Relaxed surfaces of Hg4Te3Se (Pmn21)

Miller indices refer to the conventional cell with roughly a = 9.3 Å, b = 8.0 Å, c = 7.6 Å. A slab's termination, or an adsorbate's site, needn't be the most stable one. Unless it was free, the lattice is the bulk crystal's, which may come from another functional.

A (110) slab with Hg4Te4 beyond the crystal's formula (20 Hg, 4 Se and 16 Te atoms), relaxed in r2SCAN+rVV10:
40
Lattice="7.461 0 0 0 12.0077 0 0 0 28.2409" pbc="T T F"
Te 2.837 1.863 6.986
Te 6.536 10.924 7.522
Hg 0.268 1.381 7.829
Hg 3.96 11.684 8.181
Te 2.878 6.083 8.382
Te 6.395 3.504 9.116
Hg 3.409 3.462 9.238
Hg 0.35 5.923 9.383
Hg 7.386 10.33 10.105
Te 2.773 10.177 10.187
Hg 3.897 7.484 10.527
Se 6.547 7.762 10.756
Hg 0.04 2.545 11.517
Se 2.741 2.563 11.635
Hg 3.639 0.054 12.066
Te 6.482 0.002 12.174
Te 2.764 6.855 13.049
Hg 7.374 6.854 13.169
Hg 3.7 4.25 13.52
Te 6.514 4.209 13.595
Te 2.784 11.234 14.646
Hg 7.43 11.194 14.721
Hg 3.643 8.59 15.072
Te 6.494 8.589 15.192
Te 2.751 3.434 16.066
Hg 7.369 3.382 16.175
Se 6.471 0.873 16.605
Hg 3.771 0.891 16.724
Se 2.816 7.681 17.485
Hg 0.166 7.96 17.714
Hg 3.656 5.113 18.136
Te 6.504 5.266 18.054
Hg 4.081 9.521 18.858
Hg 7.14 11.981 19.003
Te 2.665 11.939 19.125
Te 6.608 9.361 19.859
Hg 0.229 3.759 20.06
Hg 3.998 2.055 20.412
Te 2.806 4.519 20.719
Te 6.568 1.573 21.255

A (110) slab with Hg4Te4 beyond the crystal's formula (28 Hg, 6 Se and 22 Te atoms), relaxed in r2SCAN+rVV10:
56
Lattice="7.461 0 0 0 24.0154 0 0 0 25.2297" pbc="T T F"
Se 2.821 2.71 7.136
Te 6.531 23.876 7.531
Hg 0.394 2.245 7.843
Hg 3.993 0.675 8.189
Te 2.865 6.99 8.421
Te 2.807 18.942 8.368
Te 6.535 16.03 8.923
Te 6.369 4.249 9.137
Hg 3.376 4.377 9.162
Hg 0.306 6.648 9.29
Hg 0.245 18.497 9.299
Hg 3.965 16.778 9.613
Te 2.873 11.207 9.826
Te 2.757 23.101 10.149
Hg 7.377 23.28 10.126
Te 6.381 8.696 10.595
Hg 3.645 20.373 10.599
Hg 3.404 8.564 10.676
Te 6.497 20.594 10.7
Hg 0.357 11.117 10.851
Hg 7.374 15.52 11.533
Hg 7.314 3.308 11.64
Te 2.698 3.378 11.676
Te 2.77 15.339 11.66
Hg 3.837 12.607 11.996
Se 6.431 0.813 12.126
Hg 3.716 0.765 12.182
Se 6.515 12.945 12.193
Hg 7.446 7.807 13.047
Se 2.784 19.642 13.037
Se 2.7 7.758 13.104
Hg 0.107 19.981 13.234
Te 6.429 5.194 13.554
Hg 3.584 5.264 13.59
Te 6.5 17.248 13.57
Hg 3.644 17.068 13.697
Hg 4.087 21.47 14.379
Te 2.767 11.993 14.53
Hg 7.135 0.008 14.553
Hg 7.376 12.214 14.63
Te 2.651 23.891 14.635
Hg 3.647 9.308 15.103
Te 6.488 9.487 15.081
Te 6.603 21.38 15.404
Hg 0.235 15.809 15.617
Hg 4.036 1.924 15.94
Hg 3.975 14.09 15.931
Hg 7.106 4.195 16.068
Te 2.639 4.323 16.092
Te 2.805 16.557 16.306
Te 6.595 1.582 16.809
Te 6.537 13.645 16.861
Hg 0.262 7.897 17.041
Hg 4.124 6.327 17.386
Te 2.8 8.711 17.698
Se 6.551 5.861 18.093

A (110) slab (16 Hg, 4 Se and 12 Te atoms), relaxed in r2SCAN+rVV10:
32
Lattice="7.461 0 0 0 12.0077 0 0 0 25.2297" pbc="T T F"
Se 2.839 2.684 7.086
Te 6.542 11.864 7.537
Hg 0.406 2.241 7.79
Hg 3.985 0.65 8.182
Te 2.852 6.976 8.358
Te 6.381 4.245 9.091
Hg 3.386 4.353 9.097
Hg 0.297 6.645 9.278
Te 2.813 11.014 10.116
Hg 0.03 11.396 10.13
Hg 3.701 8.166 10.7
Te 6.491 8.679 10.675
Hg 7.346 3.344 11.591
Te 2.73 3.409 11.642
Hg 3.72 0.776 12.073
Se 6.452 0.865 12.115
Se 2.721 7.706 13.115
Hg 7.45 7.796 13.157
Hg 3.616 5.228 13.639
Te 6.461 5.163 13.587
Hg 7.432 0.406 14.53
Te 2.76 11.901 14.555
Hg 3.76 9.183 15.1
Te 6.543 9.565 15.113
Hg 4.028 1.927 15.951
Hg 7.116 4.219 16.133
Te 2.65 4.327 16.139
Te 6.582 1.595 16.872
Hg 0.255 7.922 17.047
Hg 4.137 6.331 17.44
Te 2.811 8.716 17.692
Se 6.57 5.888 18.143

A (110) slab with Hg4Se2Te2 beyond the crystal's formula (28 Hg, 8 Se and 20 Te atoms), relaxed in r2SCAN+rVV10:
56
Lattice="7.461 0 0 0 24.0154 0 0 0 25.0907" pbc="T T F"
Te 2.819 23.255 7.007
Te 6.535 20.57 7.428
Hg 0.254 23.027 7.96
Te 2.793 15.605 8.263
Hg 3.966 21.1 8.283
Te 2.842 3.6 8.376
Hg 3.588 1.012 9.042
Se 6.525 12.818 8.959
Hg 0.246 15.107 9.182
Se 6.401 0.839 9.313
Hg 0.355 3.034 9.296
Hg 4.065 13.483 9.452
Se 2.834 7.615 9.89
Hg 0.152 19.835 9.87
Se 2.8 19.694 10.159
Hg 3.637 17.08 10.471
Te 6.493 17.248 10.509
Te 6.349 5.078 10.592
Hg 0.396 7.415 10.636
Hg 3.327 5.105 10.687
Te 2.781 11.865 11.35
Hg 7.443 12.236 11.381
Te 2.719 24.009 11.557
Hg 7.303 0.027 11.77
Hg 3.616 9.057 11.918
Te 6.448 9.492 11.852
Te 6.495 21.363 12.045
Hg 3.643 21.391 12.085
Hg 7.373 16.332 13.006
Te 2.764 16.361 13.046
Te 2.717 4.216 13.239
Hg 7.346 4.65 13.172
Hg 3.572 13.681 13.321
Te 6.449 13.714 13.534
Hg 3.712 1.472 13.709
Te 6.511 1.843 13.74
Hg 7.058 8.603 14.404
Hg 4.127 6.293 14.455
Te 2.619 8.63 14.499
Te 2.763 20.475 14.582
Hg 7.367 20.644 14.619
Se 6.531 18.029 14.932
Se 6.564 6.093 15.201
Hg 3.883 17.888 15.221
Hg 0.335 0.225 15.638
Hg 4.086 10.674 15.795
Se 2.671 12.869 15.778
Hg 3.976 22.616 15.909
Hg 7.318 12.696 16.048
Se 2.795 0.89 16.131
Te 6.573 10.107 16.715
Hg 0.235 16.624 16.808
Te 6.523 22.118 16.828
Hg 3.984 14.697 17.13
Te 2.805 17.154 17.662
Te 6.549 14.469 18.084

A (110) slab with Hg4Se2Te2 beyond the crystal's formula (36 Hg, 10 Se and 26 Te atoms), relaxed in r2SCAN+rVV10:
72
Lattice="7.461 0 0 0 24.0154 0 0 0 28.1925" pbc="T T F"
Te 2.815 22.498 6.972
Se 6.524 19.69 7.649
Hg 0.292 21.963 7.885
Hg 4.085 20.398 8.181
Se 2.863 2.589 8.486
Se 2.823 14.61 8.502
Te 6.549 11.887 8.954
Te 6.381 0.02 9.216
Hg 3.39 0.098 9.21
Hg 0.459 2.336 9.283
Hg 0.366 14.3 9.262
Hg 3.964 12.574 9.638
Te 2.86 6.911 9.78
Te 2.757 18.843 10.102
Hg 7.368 19.069 10.068
Hg 3.404 4.254 10.455
Hg 3.685 16.143 10.463
Te 6.387 4.239 10.626
Te 6.511 16.357 10.598
Hg 0.312 6.649 10.732
Hg 0.042 11.439 11.535
Te 2.819 11.004 11.628
Te 2.752 23.145 11.74
Hg 7.378 23.188 11.717
Hg 3.729 8.121 12.099
Te 6.504 8.693 12.106
Hg 3.647 20.468 12.201
Te 6.482 20.575 12.249
Te 2.762 15.465 13.049
Hg 7.363 3.323 13.129
Te 2.744 3.446 13.071
Hg 7.378 15.381 13.106
Hg 3.818 12.89 13.457
Se 6.506 12.882 13.559
Hg 3.803 0.909 13.687
Se 6.491 0.854 13.658
Hg 0.073 7.663 14.506
Se 2.761 7.718 14.534
Se 2.776 19.705 14.634
Hg 0.088 19.697 14.736
Te 6.475 5.126 15.122
Hg 3.633 5.249 15.063
Te 6.493 17.123 15.144
Hg 3.648 17.206 15.087
Te 2.751 12.012 15.944
Hg 7.377 12.119 15.991
Hg 7.459 0.451 16.094
Te 2.773 23.894 16.086
Hg 3.648 9.399 16.475
Te 6.483 9.442 16.452
Te 6.549 21.583 16.564
Hg 3.773 21.148 16.657
Hg 4.043 1.923 17.46
Te 2.657 4.333 17.566
Te 2.78 16.23 17.594
Hg 7.134 4.318 17.737
Hg 7.416 16.444 17.73
Hg 3.638 13.518 18.124
Te 6.487 13.744 18.09
Te 6.59 1.661 18.412
Hg 0.234 20.013 18.554
Hg 4.189 6.236 18.91
Hg 4.097 18.287 18.931
Hg 7.12 8.474 18.983
Te 2.651 8.552 18.977
Te 2.818 20.701 19.239
Se 6.594 5.983 19.707
Se 6.553 17.977 19.691
Hg 0.354 12.189 20.012
Hg 4.022 10.624 20.308
Se 2.793 12.897 20.544
Te 6.545 10.089 21.221

A (110) slab with Hg4Se2Te2 beyond the crystal's formula (20 Hg, 6 Se and 14 Te atoms), relaxed in r2SCAN+rVV10:
40
Lattice="7.461 0 0 0 12.0077 0 0 0 28.1925" pbc="T T F"
Te 2.818 10.425 6.939
Se 6.509 7.677 7.64
Hg 0.275 9.955 7.834
Hg 4.042 8.319 8.194
Se 2.851 2.537 8.433
Te 6.378 0.048 9.137
Hg 3.378 0.029 9.17
Hg 0.438 2.385 9.276
Hg 0.011 7.129 10.027
Te 2.796 6.69 10.085
Hg 3.767 3.842 10.476
Te 6.531 4.368 10.633
Hg 7.354 11.206 11.632
Te 2.744 11.154 11.729
Hg 3.631 8.468 12.06
Te 6.476 8.588 12.194
Hg 7.408 3.268 13.083
Te 2.781 3.492 13.08
Se 6.54 0.824 13.639
Hg 3.895 0.986 13.602
Hg 0.165 7.586 14.591
Se 2.81 7.748 14.553
Te 6.512 5.08 15.112
Hg 3.678 5.304 15.109
Te 2.746 11.991 15.999
Hg 7.361 0.104 16.132
Te 6.474 9.425 16.464
Hg 3.623 9.374 16.561
Te 2.8 4.204 17.559
Hg 0.036 4.73 17.717
Te 6.527 1.882 18.107
Hg 3.742 1.443 18.165
Hg 4.168 6.187 18.917
Hg 7.109 8.542 19.022
Te 2.648 8.524 19.056
Se 6.581 6.035 19.76
Hg 0.312 0.253 19.998
Hg 4.006 10.625 20.359
Se 2.778 0.895 20.553
Te 6.549 10.154 21.253

A (110) slab with Hg10Te8 beyond the crystal's formula (42 Hg, 8 Se and 32 Te atoms), relaxed in r2SCAN+rVV10:
82
Lattice="12.0077 0 0 0 14.9219 0 0 0 32.9943" pbc="T T F"
Hg 7.536 1.509 7.772
Te 7.015 4.71 9.346
Te 7.018 12.133 9.327
Te 4.051 0.959 9.92
Te 4.061 8.449 9.897
Hg 6.559 14.726 10.116
Hg 6.531 7.275 10.23
Hg 4.843 3.533 10.515
Hg 4.828 11.031 10.534
Te 11.23 4.626 10.746
Te 11.216 12.122 10.745
Te 8.66 8.596 11.502
Te 8.633 1.085 11.566
Hg 8.614 4.043 11.584
Hg 8.595 11.596 11.603
Hg 11.061 7.149 11.752
Hg 11.092 14.634 11.79
Hg 3.485 0.137 12.516
Te 3.329 4.736 12.525
Hg 3.463 7.589 12.478
Te 3.309 12.208 12.535
Hg 0.638 3.628 12.894
Hg 0.623 11.063 12.863
Se 0.893 8.42 13.127
Se 0.908 0.979 13.162
Hg 7.693 7.464 13.892
Se 7.709 4.766 13.981
Se 7.691 12.21 14.01
Hg 7.671 14.9 13.965
Hg 5.195 3.893 14.427
Hg 5.17 11.319 14.422
Te 5.142 1.046 14.587
Te 5.144 8.48 14.551
Te 11.994 4.758 15.413
Te 11.998 12.212 15.39
Hg 11.996 0.139 15.57
Hg 12.002 7.611 15.553
Hg 9.386 3.82 15.874
Hg 9.404 11.267 15.887
Te 9.355 1.004 16.006
Te 9.35 8.454 15.974
Te 4.362 4.725 17.013
Te 4.352 12.194 16.995
Hg 4.317 0.088 17.129
Hg 4.311 7.539 17.098
Hg 1.715 3.87 17.435
Hg 1.707 11.342 17.43
Te 1.71 1.021 17.6
Te 1.716 8.488 17.584
Te 8.567 4.746 18.434
Te 8.567 12.241 18.416
Hg 8.522 0.168 18.587
Hg 8.532 7.583 18.553
Se 6.001 1.031 19.021
Se 6.017 8.485 18.976
Hg 6.037 11.176 19.037
Hg 6.019 3.728 19.094
Se 0.791 12.169 19.841
Se 0.811 4.692 19.858
Hg 1.084 7.337 20.108
Hg 1.058 14.815 20.123
Te 10.4 8.477 20.433
Te 10.381 1.008 20.495
Hg 10.251 3.863 20.509
Hg 10.219 11.325 20.487
Hg 2.642 3.421 21.239
Hg 2.623 10.904 21.207
Hg 5.094 0.323 21.419
Hg 5.116 7.858 21.382
Te 5.075 12.283 21.436
Te 5.051 4.862 21.483
Te 2.493 8.386 22.235
Te 2.48 0.903 22.262
Hg 8.885 7.306 22.44
Hg 8.862 14.723 22.5
Hg 7.181 3.548 22.763
Hg 7.146 10.994 22.882
Te 9.65 4.724 23.089
Te 9.656 12.148 23.083
Te 6.692 0.988 23.66
Te 6.694 8.396 23.656
Hg 6.178 12.704 25.227

A (110) slab with Hg6Se3Te beyond the crystal's formula (42 Hg, 12 Se and 28 Te atoms), relaxed in r2SCAN+rVV10:
82
Lattice="12.0077 0 0 0 14.9219 0 0 0 30.8815" pbc="T T F"
Hg 11.148 12.745 8.03
Te 3.505 4.697 8.306
Te 3.499 12.138 8.296
Se 0.761 0.996 8.984
Se 0.736 8.499 8.957
Hg 2.995 7.252 9.151
Hg 3.039 14.684 9.176
Hg 1.335 10.984 9.544
Hg 1.406 3.461 9.572
Se 7.655 4.65 9.778
Se 7.684 12.129 9.751
Te 5.155 1.129 10.446
Te 5.159 8.583 10.402
Hg 5.145 4.133 10.516
Hg 5.167 11.564 10.48
Hg 7.507 7.073 10.593
Hg 7.501 14.546 10.585
Hg 0.186 7.542 11.346
Hg 0.197 0.007 11.362
Te 11.817 4.737 11.465
Te 11.867 12.15 11.606
Hg 8.985 3.769 11.823
Hg 9.005 11.252 11.802
Te 9.479 0.989 11.96
Te 9.463 8.463 11.967
Hg 4.332 7.61 12.9
Hg 4.325 0.166 12.957
Te 4.281 4.765 13.08
Te 4.309 12.237 13.052
Hg 1.593 3.896 13.444
Te 1.706 1.044 13.504
Te 1.717 8.474 13.512
Hg 1.676 11.314 13.567
Hg 8.419 0.097 14.424
Te 8.615 4.739 14.432
Hg 8.411 7.576 14.442
Te 8.627 12.188 14.43
Se 5.948 8.457 14.899
Se 5.966 0.974 14.953
Hg 6.11 3.624 14.978
Hg 6.103 11.113 14.969
Se 0.875 4.705 15.928
Hg 0.727 7.355 15.916
Hg 0.732 14.841 15.905
Se 0.884 12.187 15.988
Te 10.222 1.007 16.449
Hg 10.425 3.842 16.451
Te 10.224 8.46 16.457
Hg 10.433 11.292 16.452
Hg 5.148 7.599 17.323
Hg 5.254 0.151 17.434
Te 5.119 4.754 17.371
Te 5.135 12.226 17.382
Te 2.565 1.025 17.81
Te 2.516 8.517 17.825
Hg 2.501 3.868 17.926
Hg 2.519 11.372 17.984
Te 9.376 4.735 18.92
Te 9.374 12.179 18.923
Hg 9.861 0.037 19.058
Hg 9.838 7.524 19.086
Te 6.977 8.424 19.278
Te 7.028 1.004 19.416
Hg 6.645 3.805 19.535
Hg 6.65 11.205 19.527
Hg 11.339 3.34 20.283
Hg 11.345 10.821 20.309
Hg 1.691 0.395 20.373
Te 1.674 4.857 20.426
Hg 1.671 7.845 20.398
Te 1.687 12.317 20.493
Se 11.189 0.921 21.105
Se 11.162 8.399 21.136
Hg 5.508 7.244 21.336
Hg 5.426 14.664 21.315
Hg 3.816 3.534 21.704
Hg 3.825 10.943 21.738
Se 6.09 4.758 21.924
Se 6.086 12.2 21.904
Te 3.331 0.981 22.579
Te 3.34 8.394 22.586
Hg 7.689 9.021 22.857

A (110) slab with Hg6Te4 beyond the crystal's formula (22 Hg, 4 Se and 16 Te atoms), relaxed in r2SCAN+rVV10:
42
Lattice="7.461 0 0 0 12.0077 0 0 0 32.9943" pbc="T T F"
Hg 5.92 7.559 7.771
Te 2.702 7.039 9.311
Te 6.443 4.058 9.917
Hg 0.117 6.573 10.148
Hg 3.867 4.865 10.483
Te 2.759 11.233 10.734
Hg 3.328 8.617 11.577
Te 6.302 8.649 11.581
Hg 0.249 11.086 11.777
Te 2.667 3.338 12.488
Hg 7.27 3.487 12.513
Hg 3.796 0.658 12.856
Se 6.44 0.908 13.152
Se 2.665 7.7 13.981
Hg 7.439 7.679 13.968
Hg 3.538 5.173 14.402
Te 6.379 5.143 14.59
Te 2.654 12.006 15.381
Hg 7.265 12.003 15.571
Hg 3.599 9.408 15.858
Te 6.412 9.358 16.012
Te 2.682 4.35 16.982
Hg 7.33 4.3 17.136
Hg 3.535 1.705 17.423
Te 6.384 1.702 17.614
Te 2.648 8.565 18.404
Hg 7.268 8.535 18.592
Hg 3.708 6.029 19.026
Se 6.396 6.008 19.014
Se 2.709 0.793 19.842
Hg 0.066 1.042 20.138
Hg 3.54 10.221 20.482
Te 6.397 10.37 20.507
Hg 3.979 2.622 21.217
Te 2.571 5.059 21.413
Hg 7.058 5.091 21.418
Te 6.49 2.475 22.26
Hg 0.136 8.843 22.511
Hg 3.847 7.135 22.846
Te 2.712 9.65 23.077
Te 6.433 6.669 23.683
Hg 2.189 6.149 25.223
